Relaxed structures from a DFT study of these cases:
- a single Pt adatom on bare TiN(100)
- a 2-atom Pt cluster on bare TiN(100)
- a 3-atom Pt cluster on bare TiN(100)
- a 4-atom Pt cluster on bare TiN(100)
- a 5-atom Pt cluster on bare TiN(100)
- a 6-atom Pt cluster on bare TiN(100)

They can include metastable forms and reference structures, such as a clean host or a free molecule. Learned potentials proposed many of the starting structures, and made any amorphous part.

A slab (N52PtTi52), relaxed in r2SCAN+rVV10 with the first 52 atoms held:
105
Lattice="10.77 0 0 0 10.77 0 0 0 24.9" pbc="T T F"
N 0 0 2
Ti 2.071 0.414 2
N 4.142 0.828 2
Ti 6.214 1.243 2
N 8.285 1.657 2
Ti 10.356 2.071 2
N 1.657 2.485 2
Ti 3.728 2.9 2
N 5.799 3.314 2
Ti 7.87 3.728 2
N 9.942 4.142 2
Ti 1.243 4.556 2
N 3.314 4.971 2
Ti 5.385 5.385 2
N 7.456 5.799 2
Ti 9.527 6.214 2
N 0.828 6.628 2
Ti 2.9 7.042 2
N 4.971 7.456 2
Ti 7.042 7.87 2
N 9.113 8.285 2
Ti 0.414 8.699 2
N 2.485 9.113 2
Ti 4.556 9.527 2
N 6.628 9.942 2
Ti 8.699 10.356 2
Ti 0 0 4.112
N 2.071 0.414 4.112
Ti 4.142 0.828 4.112
N 6.214 1.243 4.112
Ti 8.285 1.657 4.112
N 10.356 2.071 4.112
Ti 1.657 2.485 4.112
N 3.728 2.9 4.112
Ti 5.799 3.314 4.112
N 7.87 3.728 4.112
Ti 9.942 4.142 4.112
N 1.243 4.556 4.112
Ti 3.314 4.971 4.112
N 5.385 5.385 4.112
Ti 7.456 5.799 4.112
N 9.527 6.214 4.112
Ti 0.828 6.628 4.112
N 2.9 7.042 4.112
Ti 4.971 7.456 4.112
N 7.042 7.87 4.112
Ti 9.113 8.285 4.112
N 0.414 8.699 4.112
Ti 2.485 9.113 4.112
N 4.556 9.527 4.112
Ti 6.628 9.942 4.112
N 8.699 10.356 4.112
N 10.769 0.004 6.238
Ti 2.09 0.401 6.21
Ti 6.194 1.236 6.231
N 8.278 1.655 6.241
Ti 10.352 2.076 6.228
N 1.654 2.49 6.24
Ti 3.728 2.878 6.231
N 5.796 3.307 6.246
Ti 7.866 3.725 6.232
N 9.941 4.145 6.24
Ti 1.245 4.57 6.226
N 3.314 4.971 6.245
Ti 5.382 5.372 6.226
N 7.457 5.796 6.24
Ti 9.532 6.216 6.232
N 0.832 6.635 6.246
Ti 2.9 7.063 6.231
N 4.974 7.452 6.24
Ti 7.045 7.866 6.228
N 9.119 8.287 6.241
Ti 0.433 8.706 6.231
Ti 4.538 9.54 6.21
N 6.629 9.938 6.238
Ti 8.699 10.356 6.219
N 4.139 0.825 6.287
N 2.489 9.116 6.287
Ti 10.762 0.009 8.233
N 1.998 0.464 8.243
Ti 8.286 1.655 8.236
Ti 1.645 2.493 8.233
Ti 5.79 3.301 8.247
Ti 9.942 4.147 8.238
Ti 3.314 4.971 8.237
Ti 7.456 5.795 8.238
Ti 0.838 6.641 8.247
Ti 4.983 7.449 8.233
Ti 9.112 8.286 8.236
N 4.63 9.477 8.243
Ti 6.636 9.932 8.233
N 6.203 1.231 8.393
N 10.347 2.078 8.388
N 3.72 2.889 8.393
N 7.869 3.725 8.392
N 1.243 4.567 8.39
N 5.385 5.375 8.39
N 9.529 6.217 8.392
N 2.907 7.053 8.394
N 7.051 7.863 8.388
N 0.424 8.71 8.393
N 8.699 10.356 8.386
Ti 4.122 0.8 8.454
Ti 2.505 9.142 8.454
Pt 3.313 10.356 10.478

A slab (N52PtTi52, net moment 0.8 μB), relaxed in r2SCAN+rVV10 with the first 52 atoms held:
105
Lattice="10.77 0 0 0 10.77 0 0 0 24.9" pbc="T T F"
N 0 0 2
Ti 2.071 0.414 2
N 4.142 0.828 2
Ti 6.214 1.243 2
N 8.285 1.657 2
Ti 10.356 2.071 2
N 1.657 2.485 2
Ti 3.728 2.9 2
N 5.799 3.314 2
Ti 7.87 3.728 2
N 9.942 4.142 2
Ti 1.243 4.556 2
N 3.314 4.971 2
Ti 5.385 5.385 2
N 7.456 5.799 2
Ti 9.527 6.214 2
N 0.828 6.628 2
Ti 2.9 7.042 2
N 4.971 7.456 2
Ti 7.042 7.87 2
N 9.113 8.285 2
Ti 0.414 8.699 2
N 2.485 9.113 2
Ti 4.556 9.527 2
N 6.628 9.942 2
Ti 8.699 10.356 2
Ti 0 0 4.112
N 2.071 0.414 4.112
Ti 4.142 0.828 4.112
N 6.214 1.243 4.112
Ti 8.285 1.657 4.112
N 10.356 2.071 4.112
Ti 1.657 2.485 4.112
N 3.728 2.9 4.112
Ti 5.799 3.314 4.112
N 7.87 3.728 4.112
Ti 9.942 4.142 4.112
N 1.243 4.556 4.112
Ti 3.314 4.971 4.112
N 5.385 5.385 4.112
Ti 7.456 5.799 4.112
N 9.527 6.214 4.112
Ti 0.828 6.628 4.112
N 2.9 7.042 4.112
Ti 4.971 7.456 4.112
N 7.042 7.87 4.112
Ti 9.113 8.285 4.112
N 0.414 8.699 4.112
Ti 2.485 9.113 4.112
N 4.556 9.527 4.112
Ti 6.628 9.942 4.112
N 8.699 10.356 4.112
Ti 2.07 0.415 6.219
N 4.144 0.829 6.24
Ti 6.224 1.241 6.236
Ti 10.349 2.06 6.231
N 1.656 2.485 6.24
Ti 3.729 2.9 6.225
N 5.8 3.313 6.242
Ti 7.871 3.728 6.219
N 9.943 4.141 6.239
Ti 1.245 4.557 6.225
N 3.314 4.97 6.238
Ti 5.384 5.384 6.228
N 7.456 5.799 6.24
Ti 9.527 6.214 6.225
N 0.827 6.63 6.24
Ti 2.9 7.04 6.226
N 4.971 7.456 6.241
Ti 7.044 7.874 6.236
Ti 0.408 8.707 6.235
N 2.484 9.113 6.241
Ti 4.555 9.527 6.226
Ti 8.704 10.363 6.195
N 0.002 0.001 6.27
N 8.284 1.659 6.27
N 9.113 8.283 6.251
N 6.626 9.941 6.251
Ti 4.138 0.83 8.236
Ti 1.656 2.491 8.235
Ti 5.795 3.31 8.239
Ti 9.947 4.149 8.234
Ti 3.314 4.97 8.236
Ti 7.454 5.795 8.237
Ti 0.83 6.628 8.237
Ti 4.971 7.454 8.239
Ti 2.489 9.11 8.238
N 8.672 10.317 8.226
Ti 0.031 0.003 8.324
Ti 8.281 1.688 8.323
N 10.371 2.094 8.349
Ti 9.111 8.258 8.266
Ti 6.602 9.935 8.266
N 2.063 0.415 8.393
N 6.203 1.246 8.375
N 3.73 2.902 8.389
N 7.872 3.721 8.393
N 1.246 4.557 8.387
N 5.384 5.385 8.39
N 9.529 6.21 8.396
N 2.899 7.04 8.388
N 7.037 7.863 8.386
N 0.421 8.691 8.375
N 4.552 9.525 8.396
Pt 8.893 10.645 10.236

A slab (N52PtTi52), relaxed in RPBE with the first 52 atoms held:
105
Lattice="10.77 0 0 0 10.77 0 0 0 24.9" pbc="T T F"
N 0 0 2
Ti 2.071 0.414 2
N 4.142 0.828 2
Ti 6.214 1.243 2
N 8.285 1.657 2
Ti 10.356 2.071 2
N 1.657 2.485 2
Ti 3.728 2.9 2
N 5.799 3.314 2
Ti 7.87 3.728 2
N 9.942 4.142 2
Ti 1.243 4.556 2
N 3.314 4.971 2
Ti 5.385 5.385 2
N 7.456 5.799 2
Ti 9.527 6.214 2
N 0.828 6.628 2
Ti 2.9 7.042 2
N 4.971 7.456 2
Ti 7.042 7.87 2
N 9.113 8.285 2
Ti 0.414 8.699 2
N 2.485 9.113 2
Ti 4.556 9.527 2
N 6.628 9.942 2
Ti 8.699 10.356 2
Ti 0 0 4.112
N 2.071 0.414 4.112
Ti 4.142 0.828 4.112
N 6.214 1.243 4.112
Ti 8.285 1.657 4.112
N 10.356 2.071 4.112
Ti 1.657 2.485 4.112
N 3.728 2.9 4.112
Ti 5.799 3.314 4.112
N 7.87 3.728 4.112
Ti 9.942 4.142 4.112
N 1.243 4.556 4.112
Ti 3.314 4.971 4.112
N 5.385 5.385 4.112
Ti 7.456 5.799 4.112
N 9.527 6.214 4.112
Ti 0.828 6.628 4.112
N 2.9 7.042 4.112
Ti 4.971 7.456 4.112
N 7.042 7.87 4.112
Ti 9.113 8.285 4.112
N 0.414 8.699 4.112
Ti 2.485 9.113 4.112
N 4.556 9.527 4.112
Ti 6.628 9.942 4.112
N 8.699 10.356 4.112
N 0.001 0.003 6.276
Ti 2.09 0.402 6.252
N 4.139 0.826 6.327
Ti 6.194 1.237 6.278
N 8.278 1.655 6.279
Ti 10.353 2.075 6.276
N 1.655 2.488 6.278
Ti 3.729 2.878 6.278
N 5.796 3.307 6.286
Ti 7.865 3.725 6.279
N 9.941 4.145 6.279
Ti 1.246 4.569 6.273
N 3.314 4.971 6.282
Ti 5.382 5.373 6.274
N 7.457 5.796 6.279
Ti 9.532 6.217 6.279
N 0.832 6.634 6.286
Ti 2.899 7.063 6.278
N 4.973 7.454 6.278
Ti 7.045 7.866 6.276
N 9.119 8.287 6.279
Ti 0.434 8.705 6.278
N 2.488 9.116 6.328
Ti 4.538 9.54 6.252
N 6.627 9.939 6.276
Ti 8.699 10.356 6.265
Ti 10.76 0.008 8.299
N 2.009 0.457 8.323
Ti 8.287 1.656 8.303
Ti 1.645 2.495 8.3
Ti 5.79 3.301 8.317
Ti 9.942 4.147 8.305
Ti 3.314 4.971 8.303
Ti 7.456 5.794 8.305
Ti 0.838 6.641 8.317
Ti 4.983 7.447 8.3
Ti 9.111 8.285 8.303
N 4.619 9.484 8.323
Ti 6.638 9.934 8.299
N 6.204 1.231 8.483
N 10.349 2.077 8.477
N 3.72 2.889 8.484
N 7.869 3.725 8.481
N 1.243 4.566 8.478
N 5.385 5.375 8.478
N 9.529 6.217 8.481
N 2.907 7.053 8.484
N 7.049 7.865 8.477
N 0.424 8.71 8.483
N 8.699 10.356 8.472
Ti 4.12 0.796 8.552
Ti 2.508 9.145 8.553
Pt 3.314 10.356 10.644

A slab (N52PtTi52), relaxed in PBEsol with the first 52 atoms held:
105
Lattice="10.77 0 0 0 10.77 0 0 0 24.9" pbc="T T F"
N 0 0 2
Ti 2.071 0.414 2
N 4.142 0.828 2
Ti 6.214 1.243 2
N 8.285 1.657 2
Ti 10.356 2.071 2
N 1.657 2.485 2
Ti 3.728 2.9 2
N 5.799 3.314 2
Ti 7.87 3.728 2
N 9.942 4.142 2
Ti 1.243 4.556 2
N 3.314 4.971 2
Ti 5.385 5.385 2
N 7.456 5.799 2
Ti 9.527 6.214 2
N 0.828 6.628 2
Ti 2.9 7.042 2
N 4.971 7.456 2
Ti 7.042 7.87 2
N 9.113 8.285 2
Ti 0.414 8.699 2
N 2.485 9.113 2
Ti 4.556 9.527 2
N 6.628 9.942 2
Ti 8.699 10.356 2
Ti 0 0 4.112
N 2.071 0.414 4.112
Ti 4.142 0.828 4.112
N 6.214 1.243 4.112
Ti 8.285 1.657 4.112
N 10.356 2.071 4.112
Ti 1.657 2.485 4.112
N 3.728 2.9 4.112
Ti 5.799 3.314 4.112
N 7.87 3.728 4.112
Ti 9.942 4.142 4.112
N 1.243 4.556 4.112
Ti 3.314 4.971 4.112
N 5.385 5.385 4.112
Ti 7.456 5.799 4.112
N 9.527 6.214 4.112
Ti 0.828 6.628 4.112
N 2.9 7.042 4.112
Ti 4.971 7.456 4.112
N 7.042 7.87 4.112
Ti 9.113 8.285 4.112
N 0.414 8.699 4.112
Ti 2.485 9.113 4.112
N 4.556 9.527 4.112
Ti 6.628 9.942 4.112
N 8.699 10.356 4.112
N -0.001 0.004 6.218
Ti 2.089 0.402 6.193
Ti 6.195 1.236 6.21
N 8.278 1.655 6.219
Ti 10.352 2.076 6.207
N 1.654 2.489 6.219
Ti 3.728 2.879 6.21
N 5.796 3.308 6.225
Ti 7.866 3.726 6.21
N 9.941 4.145 6.219
Ti 1.244 4.568 6.205
N 3.314 4.971 6.222
Ti 5.384 5.374 6.205
N 7.457 5.796 6.219
Ti 9.531 6.216 6.21
N 0.831 6.634 6.225
Ti 2.9 7.062 6.21
N 4.974 7.453 6.219
Ti 7.046 7.866 6.207
N 9.119 8.286 6.219
Ti 0.432 8.705 6.21
Ti 4.538 9.54 6.193
N 6.629 9.938 6.218
Ti 8.699 10.356 6.2
N 4.139 0.825 6.266
N 2.488 9.116 6.266
Ti 10.762 0.011 8.197
N 1.989 0.471 8.228
Ti 8.284 1.656 8.197
Ti 1.643 2.492 8.198
Ti 5.792 3.304 8.209
Ti 9.941 4.147 8.199
Ti 3.314 4.971 8.197
Ti 7.456 5.794 8.199
Ti 0.836 6.638 8.209
Ti 4.984 7.45 8.198
Ti 9.113 8.285 8.197
N 4.639 9.471 8.228
Ti 6.635 9.931 8.197
Ti 4.129 0.811 8.381
N 6.206 1.234 8.358
N 10.345 2.08 8.354
N 3.722 2.892 8.358
N 7.869 3.725 8.358
N 1.242 4.567 8.355
N 5.386 5.374 8.355
N 9.529 6.216 8.358
N 2.906 7.049 8.358
N 7.053 7.862 8.354
N 0.422 8.707 8.358
Ti 2.498 9.131 8.38
N 8.699 10.356 8.351
Pt 3.314 10.356 10.393

A slab (N52Pt2Ti52, net moment 0.8 μB), relaxed in r2SCAN+rVV10 with the first 52 atoms held:
106
Lattice="10.77 0 0 0 10.77 0 0 0 24.9" pbc="T T F"
N 0 0 2
Ti 2.071 0.414 2
N 4.142 0.828 2
Ti 6.214 1.243 2
N 8.285 1.657 2
Ti 10.356 2.071 2
N 1.657 2.485 2
Ti 3.728 2.9 2
N 5.799 3.314 2
Ti 7.87 3.728 2
N 9.942 4.142 2
Ti 1.243 4.556 2
N 3.314 4.971 2
Ti 5.385 5.385 2
N 7.456 5.799 2
Ti 9.527 6.214 2
N 0.828 6.628 2
Ti 2.9 7.042 2
N 4.971 7.456 2
Ti 7.042 7.87 2
N 9.113 8.285 2
Ti 0.414 8.699 2
N 2.485 9.113 2
Ti 4.556 9.527 2
N 6.628 9.942 2
Ti 8.699 10.356 2
Ti 0 0 4.112
N 2.071 0.414 4.112
Ti 4.142 0.828 4.112
N 6.214 1.243 4.112
Ti 8.285 1.657 4.112
N 10.356 2.071 4.112
Ti 1.657 2.485 4.112
N 3.728 2.9 4.112
Ti 5.799 3.314 4.112
N 7.87 3.728 4.112
Ti 9.942 4.142 4.112
N 1.243 4.556 4.112
Ti 3.314 4.971 4.112
N 5.385 5.385 4.112
Ti 7.456 5.799 4.112
N 9.527 6.214 4.112
Ti 0.828 6.628 4.112
N 2.9 7.042 4.112
Ti 4.971 7.456 4.112
N 7.042 7.87 4.112
Ti 9.113 8.285 4.112
N 0.414 8.699 4.112
Ti 2.485 9.113 4.112
N 4.556 9.527 4.112
Ti 6.628 9.942 4.112
N 8.699 10.356 4.112
Ti 2.071 0.414 6.188
Ti 6.201 1.236 6.222
N 8.282 1.659 6.24
Ti 10.372 2.063 6.224
Ti 3.713 2.878 6.235
N 5.792 3.308 6.245
Ti 7.865 3.728 6.232
N 9.94 4.145 6.242
Ti 1.244 4.551 6.228
N 3.312 4.965 6.247
Ti 5.38 5.377 6.23
N 7.456 5.799 6.24
Ti 9.533 6.222 6.229
N 0.83 6.633 6.247
Ti 2.898 7.048 6.228
N 4.972 7.454 6.242
Ti 7.048 7.87 6.232
N 9.12 8.291 6.245
Ti 0.43 8.721 6.235
Ti 4.54 9.536 6.224
N 6.63 9.94 6.24
Ti 8.711 10.362 6.222
N 10.766 0.004 6.272
N 4.146 0.824 6.272
N 1.651 2.49 6.273
N 2.492 9.108 6.272
N 2.071 0.414 8.115
Ti 8.282 1.663 8.234
Ti 5.791 3.304 8.244
Ti 9.937 4.152 8.236
Ti 3.306 4.957 8.244
Ti 7.456 5.799 8.237
Ti 0.836 6.641 8.244
Ti 4.975 7.447 8.237
Ti 9.121 8.295 8.244
Ti 6.63 9.936 8.234
N 10.29 2.116 8.312
N 4.623 9.483 8.312
Ti 0.016 0.018 8.402
Ti 4.126 0.811 8.402
N 6.204 1.235 8.385
Ti 1.646 2.465 8.404
N 3.716 2.886 8.4
N 7.862 3.731 8.386
N 1.239 4.554 8.388
N 5.385 5.376 8.389
N 9.528 6.222 8.389
N 2.904 7.044 8.388
N 7.05 7.868 8.386
N 0.426 8.712 8.4
Ti 2.496 9.134 8.404
N 8.709 10.363 8.385
Pt 1.016 1.122 10.501
Pt 3.127 10.476 10.501

A slab (N52Pt2Ti52), relaxed in r2SCAN+rVV10 with the first 52 atoms held:
106
Lattice="10.77 0 0 0 10.77 0 0 0 24.9" pbc="T T F"
N 0 0 2
Ti 2.071 0.414 2
N 4.142 0.828 2
Ti 6.214 1.243 2
N 8.285 1.657 2
Ti 10.356 2.071 2
N 1.657 2.485 2
Ti 3.728 2.9 2
N 5.799 3.314 2
Ti 7.87 3.728 2
N 9.942 4.142 2
Ti 1.243 4.556 2
N 3.314 4.971 2
Ti 5.385 5.385 2
N 7.456 5.799 2
Ti 9.527 6.214 2
N 0.828 6.628 2
Ti 2.9 7.042 2
N 4.971 7.456 2
Ti 7.042 7.87 2
N 9.113 8.285 2
Ti 0.414 8.699 2
N 2.485 9.113 2
Ti 4.556 9.527 2
N 6.628 9.942 2
Ti 8.699 10.356 2
Ti 0 0 4.112
N 2.071 0.414 4.112
Ti 4.142 0.828 4.112
N 6.214 1.243 4.112
Ti 8.285 1.657 4.112
N 10.356 2.071 4.112
Ti 1.657 2.485 4.112
N 3.728 2.9 4.112
Ti 5.799 3.314 4.112
N 7.87 3.728 4.112
Ti 9.942 4.142 4.112
N 1.243 4.556 4.112
Ti 3.314 4.971 4.112
N 5.385 5.385 4.112
Ti 7.456 5.799 4.112
N 9.527 6.214 4.112
Ti 0.828 6.628 4.112
N 2.9 7.042 4.112
Ti 4.971 7.456 4.112
N 7.042 7.87 4.112
Ti 9.113 8.285 4.112
N 0.414 8.699 4.112
Ti 2.485 9.113 4.112
N 4.556 9.527 4.112
Ti 6.628 9.942 4.112
N 8.699 10.356 4.112
Ti 2.071 0.414 6.204
Ti 6.217 1.244 6.215
N 8.286 1.658 6.24
Ti 10.364 2.066 6.23
Ti 3.722 2.892 6.23
N 5.798 3.313 6.242
Ti 7.87 3.731 6.225
N 9.942 4.141 6.242
Ti 1.242 4.56 6.215
N 3.315 4.969 6.24
Ti 5.387 5.385 6.225
N 7.456 5.799 6.239
Ti 9.525 6.213 6.225
N 0.827 6.629 6.24
Ti 2.901 7.038 6.215
N 4.97 7.457 6.242
Ti 7.042 7.868 6.225
N 9.114 8.285 6.242
Ti 0.42 8.706 6.23
Ti 4.549 9.533 6.23
N 6.626 9.94 6.24
Ti 8.695 10.354 6.215
N 4.148 0.83 6.266
N 1.655 2.491 6.266
N 2.487 9.107 6.266
N 10.764 10.768 6.266
N 2.071 0.415 8.154
Ti 8.285 1.659 8.237
Ti 5.798 3.315 8.239
Ti 9.94 4.141 8.239
Ti 3.316 4.97 8.237
Ti 7.456 5.799 8.238
Ti 0.827 6.628 8.236
Ti 4.972 7.458 8.239
Ti 9.115 8.283 8.239
Ti 6.628 9.939 8.237
Ti 4.163 0.832 8.316
Ti 1.653 2.506 8.317
Ti 2.489 9.092 8.317
Ti 10.749 10.767 8.317
N 6.207 1.242 8.386
N 10.342 2.079 8.365
N 3.737 2.913 8.365
N 7.871 3.729 8.386
N 1.243 4.55 8.386
N 5.386 5.384 8.386
N 9.526 6.214 8.385
N 2.899 7.049 8.386
N 7.041 7.869 8.385
N 0.406 8.685 8.365
N 4.57 9.519 8.365
N 8.706 10.356 8.386
Pt 2.069 0.413 10.156
Pt 2.062 0.408 12.478

A slab (N52Pt2Ti52, net moment 0.3 μB), relaxed in RPBE with the first 52 atoms held:
106
Lattice="10.77 0 0 0 10.77 0 0 0 24.9" pbc="T T F"
N 0 0 2
Ti 2.071 0.414 2
N 4.142 0.828 2
Ti 6.214 1.243 2
N 8.285 1.657 2
Ti 10.356 2.071 2
N 1.657 2.485 2
Ti 3.728 2.9 2
N 5.799 3.314 2
Ti 7.87 3.728 2
N 9.942 4.142 2
Ti 1.243 4.556 2
N 3.314 4.971 2
Ti 5.385 5.385 2
N 7.456 5.799 2
Ti 9.527 6.214 2
N 0.828 6.628 2
Ti 2.9 7.042 2
N 4.971 7.456 2
Ti 7.042 7.87 2
N 9.113 8.285 2
Ti 0.414 8.699 2
N 2.485 9.113 2
Ti 4.556 9.527 2
N 6.628 9.942 2
Ti 8.699 10.356 2
Ti 0 0 4.112
N 2.071 0.414 4.112
Ti 4.142 0.828 4.112
N 6.214 1.243 4.112
Ti 8.285 1.657 4.112
N 10.356 2.071 4.112
Ti 1.657 2.485 4.112
N 3.728 2.9 4.112
Ti 5.799 3.314 4.112
N 7.87 3.728 4.112
Ti 9.942 4.142 4.112
N 1.243 4.556 4.112
Ti 3.314 4.971 4.112
N 5.385 5.385 4.112
Ti 7.456 5.799 4.112
N 9.527 6.214 4.112
Ti 0.828 6.628 4.112
N 2.9 7.042 4.112
Ti 4.971 7.456 4.112
N 7.042 7.87 4.112
Ti 9.113 8.285 4.112
N 0.414 8.699 4.112
Ti 2.485 9.113 4.112
N 4.556 9.527 4.112
Ti 6.628 9.942 4.112
N 8.699 10.356 4.112
Ti 2.071 0.414 6.231
N 10.767 0.004 6.313
N 4.146 0.825 6.313
Ti 6.203 1.238 6.268
N 8.284 1.659 6.278
Ti 10.371 2.063 6.273
N 1.651 2.489 6.313
Ti 3.714 2.88 6.282
N 5.793 3.309 6.283
Ti 7.866 3.727 6.278
N 9.941 4.143 6.28
Ti 1.244 4.551 6.274
N 3.312 4.966 6.285
Ti 5.38 5.379 6.276
N 7.456 5.799 6.278
Ti 9.533 6.22 6.276
N 0.83 6.632 6.285
Ti 2.898 7.048 6.274
N 4.972 7.455 6.28
Ti 7.046 7.871 6.278
N 9.119 8.289 6.283
Ti 0.428 8.718 6.283
N 2.491 9.109 6.313
Ti 4.542 9.535 6.273
N 6.628 9.94 6.278
Ti 8.709 10.361 6.268
N 2.071 0.414 8.194
Ti 8.281 1.663 8.3
Ti 5.793 3.306 8.311
Ti 9.936 4.152 8.304
Ti 3.308 4.959 8.31
Ti 7.456 5.799 8.304
Ti 0.835 6.639 8.31
Ti 4.976 7.446 8.304
Ti 9.119 8.292 8.311
Ti 6.631 9.936 8.3
N 10.295 2.112 8.423
N 4.617 9.487 8.423
Ti 0.014 0.013 8.474
Ti 4.128 0.815 8.474
N 6.205 1.237 8.474
Ti 1.649 2.467 8.477
N 3.719 2.889 8.489
N 7.862 3.731 8.476
N 1.24 4.555 8.477
N 5.385 5.377 8.478
N 9.528 6.221 8.478
N 2.902 7.044 8.477
N 7.05 7.867 8.476
N 0.424 8.709 8.489
Ti 2.493 9.131 8.476
N 8.708 10.361 8.475
Pt 1.008 1.127 10.641
Pt 3.136 10.471 10.64

A slab (N52Pt2Ti52), relaxed in PBEsol with the first 52 atoms held:
106
Lattice="10.77 0 0 0 10.77 0 0 0 24.9" pbc="T T F"
N 0 0 2
Ti 2.071 0.414 2
N 4.142 0.828 2
Ti 6.214 1.243 2
N 8.285 1.657 2
Ti 10.356 2.071 2
N 1.657 2.485 2
Ti 3.728 2.9 2
N 5.799 3.314 2
Ti 7.87 3.728 2
N 9.942 4.142 2
Ti 1.243 4.556 2
N 3.314 4.971 2
Ti 5.385 5.385 2
N 7.456 5.799 2
Ti 9.527 6.214 2
N 0.828 6.628 2
Ti 2.9 7.042 2
N 4.971 7.456 2
Ti 7.042 7.87 2
N 9.113 8.285 2
Ti 0.414 8.699 2
N 2.485 9.113 2
Ti 4.556 9.527 2
N 6.628 9.942 2
Ti 8.699 10.356 2
Ti 0 0 4.112
N 2.071 0.414 4.112
Ti 4.142 0.828 4.112
N 6.214 1.243 4.112
Ti 8.285 1.657 4.112
N 10.356 2.071 4.112
Ti 1.657 2.485 4.112
N 3.728 2.9 4.112
Ti 5.799 3.314 4.112
N 7.87 3.728 4.112
Ti 9.942 4.142 4.112
N 1.243 4.556 4.112
Ti 3.314 4.971 4.112
N 5.385 5.385 4.112
Ti 7.456 5.799 4.112
N 9.527 6.214 4.112
Ti 0.828 6.628 4.112
N 2.9 7.042 4.112
Ti 4.971 7.456 4.112
N 7.042 7.87 4.112
Ti 9.113 8.285 4.112
N 0.414 8.699 4.112
Ti 2.485 9.113 4.112
N 4.556 9.527 4.112
Ti 6.628 9.942 4.112
N 8.699 10.356 4.112
N 10.764 0.002 6.247
Ti 2.071 0.414 6.166
N 4.149 0.826 6.246
Ti 6.21 1.237 6.204
N 8.286 1.659 6.222
Ti 10.367 2.065 6.219
N 1.652 2.49 6.247
Ti 3.717 2.884 6.21
N 5.795 3.311 6.223
Ti 7.869 3.728 6.209
N 9.941 4.142 6.223
Ti 1.242 4.552 6.205
N 3.313 4.967 6.224
Ti 5.383 5.384 6.208
N 7.456 5.799 6.22
Ti 9.53 6.214 6.208
N 0.829 6.631 6.223
Ti 2.9 7.046 6.205
N 4.971 7.457 6.223
Ti 7.043 7.871 6.209
N 9.117 8.287 6.223
Ti 0.425 8.714 6.21
N 2.491 9.108 6.247
Ti 4.545 9.533 6.219
N 6.627 9.939 6.222
Ti 8.703 10.361 6.204
N 2.071 0.414 8.088
Ti 8.281 1.664 8.203
Ti 5.794 3.311 8.203
Ti 9.936 4.15 8.205
Ti 3.31 4.963 8.202
Ti 7.456 5.799 8.199
Ti 0.833 6.636 8.202
Ti 4.976 7.449 8.205
Ti 9.118 8.287 8.203
Ti 6.631 9.934 8.203
Ti 4.136 0.832 8.321
Ti 1.662 2.478 8.323
Ti 2.48 9.12 8.322
Ti 0.007 10.767 8.322
N 6.208 1.242 8.352
N 10.298 2.11 8.353
N 3.723 2.895 8.36
N 7.863 3.733 8.355
N 1.243 4.558 8.351
N 5.385 5.379 8.357
N 9.527 6.219 8.357
N 2.9 7.041 8.351
N 7.05 7.866 8.355
N 0.419 8.703 8.36
N 4.615 9.488 8.353
N 8.704 10.356 8.353
Pt 1.025 1.113 10.392
Pt 3.119 10.484 10.391

A slab (N52Pt2Ti52), relaxed in RPBE with the first 52 atoms held:
106
Lattice="10.77 0 0 0 10.77 0 0 0 24.9" pbc="T T F"
N 0 0 2
Ti 2.071 0.414 2
N 4.142 0.828 2
Ti 6.214 1.243 2
N 8.285 1.657 2
Ti 10.356 2.071 2
N 1.657 2.485 2
Ti 3.728 2.9 2
N 5.799 3.314 2
Ti 7.87 3.728 2
N 9.942 4.142 2
Ti 1.243 4.556 2
N 3.314 4.971 2
Ti 5.385 5.385 2
N 7.456 5.799 2
Ti 9.527 6.214 2
N 0.828 6.628 2
Ti 2.9 7.042 2
N 4.971 7.456 2
Ti 7.042 7.87 2
N 9.113 8.285 2
Ti 0.414 8.699 2
N 2.485 9.113 2
Ti 4.556 9.527 2
N 6.628 9.942 2
Ti 8.699 10.356 2
Ti 0 0 4.112
N 2.071 0.414 4.112
Ti 4.142 0.828 4.112
N 6.214 1.243 4.112
Ti 8.285 1.657 4.112
N 10.356 2.071 4.112
Ti 1.657 2.485 4.112
N 3.728 2.9 4.112
Ti 5.799 3.314 4.112
N 7.87 3.728 4.112
Ti 9.942 4.142 4.112
N 1.243 4.556 4.112
Ti 3.314 4.971 4.112
N 5.385 5.385 4.112
Ti 7.456 5.799 4.112
N 9.527 6.214 4.112
Ti 0.828 6.628 4.112
N 2.9 7.042 4.112
Ti 4.971 7.456 4.112
N 7.042 7.87 4.112
Ti 9.113 8.285 4.112
N 0.414 8.699 4.112
Ti 2.485 9.113 4.112
N 4.556 9.527 4.112
Ti 6.628 9.942 4.112
N 8.699 10.356 4.112
Ti 2.071 0.414 6.253
N 4.146 0.83 6.307
Ti 6.217 1.244 6.261
N 8.286 1.658 6.279
Ti 10.363 2.066 6.278
N 1.655 2.49 6.307
Ti 3.723 2.893 6.278
N 5.799 3.313 6.281
Ti 7.87 3.73 6.272
N 9.942 4.142 6.281
Ti 1.242 4.56 6.261
N 3.315 4.969 6.279
Ti 5.387 5.385 6.273
N 7.456 5.799 6.278
Ti 9.525 6.213 6.273
N 0.827 6.629 6.279
Ti 2.901 7.039 6.261
N 4.97 7.457 6.281
Ti 7.042 7.868 6.273
N 9.114 8.285 6.281
Ti 0.419 8.706 6.278
N 2.487 9.109 6.307
Ti 4.55 9.532 6.278
N 6.626 9.94 6.279
Ti 8.695 10.354 6.261
N 10.766 10.769 6.307
N 2.071 0.415 8.247
Ti 8.285 1.66 8.305
Ti 5.799 3.316 8.308
Ti 9.94 4.142 8.308
Ti 3.317 4.97 8.305
Ti 7.456 5.799 8.307
Ti 0.826 6.628 8.305
Ti 4.973 7.457 8.308
Ti 9.114 8.283 8.308
Ti 6.628 9.939 8.305
Ti 4.165 0.833 8.387
Ti 1.653 2.508 8.387
Ti 2.489 9.09 8.388
Ti 10.747 10.767 8.388
N 6.209 1.242 8.476
N 10.342 2.08 8.453
N 3.737 2.913 8.453
N 7.871 3.729 8.475
N 1.243 4.552 8.476
N 5.386 5.384 8.475
N 9.526 6.214 8.475
N 2.899 7.047 8.476
N 7.041 7.869 8.475
N 0.406 8.685 8.452
N 4.57 9.518 8.452
N 8.704 10.356 8.476
Pt 2.069 0.413 10.285
Pt 2.065 0.41 12.651
